Relaxed structures: Zn0.1875Cd0.8125S0.8125Te0.1875/Hg0.4375Zn0.5625Se on Zn0.125Mg0.875Se(001)

Each layer is strained to the substrate's lattice, and an alloy is one quasirandom cell.

Bulk Zn0.1875Cd0.8125S0.8125Te0.1875, strained in its (001) plane (13 Cd, 13 S, 3 Te and 3 Zn atoms), relaxed in r2SCAN+rVV10:
32
Lattice="8.341 0 0 0 8.341 0 0 0 11.76" pbc="T T T"
Cd 4.035 8.334 0.521
Zn 0.142 0.008 0.633
Zn 0.035 4.176 0.767
Cd 4.168 4.178 0.762
S 6.374 4.21 2.044
S 1.988 4.196 2.055
S 1.996 8.291 2.062
Te 6.322 8.3 2.093
Cd 2.131 2.087 3.442
Cd 6.154 2.242 3.633
Cd 2.026 6.211 3.596
Cd 6.3 6.093 3.785
S 4.087 2.165 5.088
S 4.107 6.199 5.088
Te 0.044 2.207 5.246
S 0.055 6.066 5.235
Cd 4.02 0.014 6.454
Cd 0.13 8.161 6.628
Cd 4.16 4.185 6.68
Zn 0.022 4.308 6.789
S 1.983 4.208 8.059
S 6.37 4.212 8.056
S 2.118 8.331 8.172
Te 6.204 8.334 8.171
Cd 2.007 2.141 9.549
Cd 2.024 6.223 9.592
Cd 6.355 2.27 9.732
Cd 6.34 6.1 9.779
S 4.126 2.167 10.977
S 4.124 6.171 10.988
S 0.073 2.136 11.241
S 0.073 6.215 11.245

A superlattice of the two layers (19 Cd, 10 Hg, 19 S, 24 Se, 5 Te and 19 Zn atoms), relaxed in r2SCAN:
96
Lattice="8.341 0 0 0 8.341 0 0 0 35.1118" pbc="T T T"
Zn 0.107 8.303 0.599
Cd 4.011 8.264 0.645
Cd 4.215 4.225 0.716
Zn 8.314 4.196 0.677
S 1.969 4.205 1.949
S 6.381 4.233 2.054
S 1.93 8.276 2.077
Te 6.338 8.256 2.139
Cd 2.11 2.124 3.397
Cd 6.15 2.238 3.613
Cd 2.002 6.166 3.577
Cd 6.296 6.073 3.845
S 4.071 2.165 5.059
S 4.077 6.189 5.092
Te 0.043 2.217 5.229
S 0.066 6.059 5.256
Cd 4.015 0.02 6.447
Cd 0.134 8.176 6.621
Cd 4.158 4.17 6.681
Zn 0.022 4.296 6.797
S 1.98 4.206 8.06
S 6.373 4.213 8.059
S 2.116 8.334 8.174
Te 6.208 8.339 8.172
Cd 1.997 2.143 9.55
Cd 2.01 6.222 9.592
Cd 6.381 2.275 9.743
Cd 6.37 6.101 9.787
S 4.13 2.199 10.947
S 4.129 6.159 10.962
S 0.091 2.157 11.271
S 0.088 6.219 11.286
Cd 4.03 0.004 12.195
Zn 0.156 0.027 12.439
Cd 4.149 4.187 12.52
Zn 0.078 4.184 12.595
S 6.357 4.204 13.814
S 2.053 8.312 13.808
Te 6.28 8.334 13.806
S 2.033 4.2 13.917
Cd 2.256 2.047 15.273
Cd 6.073 2.238 15.402
Cd 2.105 6.287 15.409
Cd 6.248 6.13 15.488
Te 0.031 2.112 16.897
S 0.022 6.233 16.851
S 4.166 6.247 16.985
S 4.131 2.094 17.051
Zn 4.143 4.198 18.235
Zn 4.186 8.31 18.265
Hg 8.269 8.206 18.475
Hg 8.33 4.312 18.553
Se 6.039 4.191 19.846
Se 2.279 4.298 19.821
Se 2.236 8.192 19.79
Se 6.059 8.321 19.901
Zn 6.171 2.111 21.192
Zn 6.153 6.231 21.235
Hg 2.142 2.059 21.259
Zn 2.178 6.248 21.272
Se 8.326 6.131 22.457
Se 8.185 2.194 22.597
Se 4.176 6.26 22.699
Se 4.316 2.079 22.792
Zn 8.288 4.208 24.01
Hg 8.273 8.28 24.039
Zn 4.193 4.198 24.055
Zn 4.199 8.31 24.064
Se 2.077 4.174 25.299
Se 2.198 0.003 25.428
Se 6.235 4.313 25.434
Se 6.103 8.22 25.574
Hg 2.238 2.139 27.004
Hg 6.186 2.145 26.961
Hg 2.236 6.215 27.027
Zn 6.186 6.228 26.983
Se 8.234 6.242 28.291
Se 0.023 2.07 28.448
Se 4.348 6.229 28.637
Se 4.213 2.095 28.781
Hg 8.234 4.205 29.972
Zn 4.224 8.299 30.049
Hg 8.275 8.272 29.985
Zn 4.248 4.201 30.083
Se 2.161 4.313 31.364
Se 2.177 8.197 31.409
Se 6.176 4.156 31.618
Se 6.17 8.332 31.584
Hg 2.045 2.114 32.817
Zn 2.059 6.225 32.864
Zn 6.282 6.26 32.93
Zn 6.268 2.056 32.957
Se 4.143 6.224 34.148
Se 4.25 2.087 34.314
Se 0.027 6.234 34.301
Se 8.256 2.091 34.424
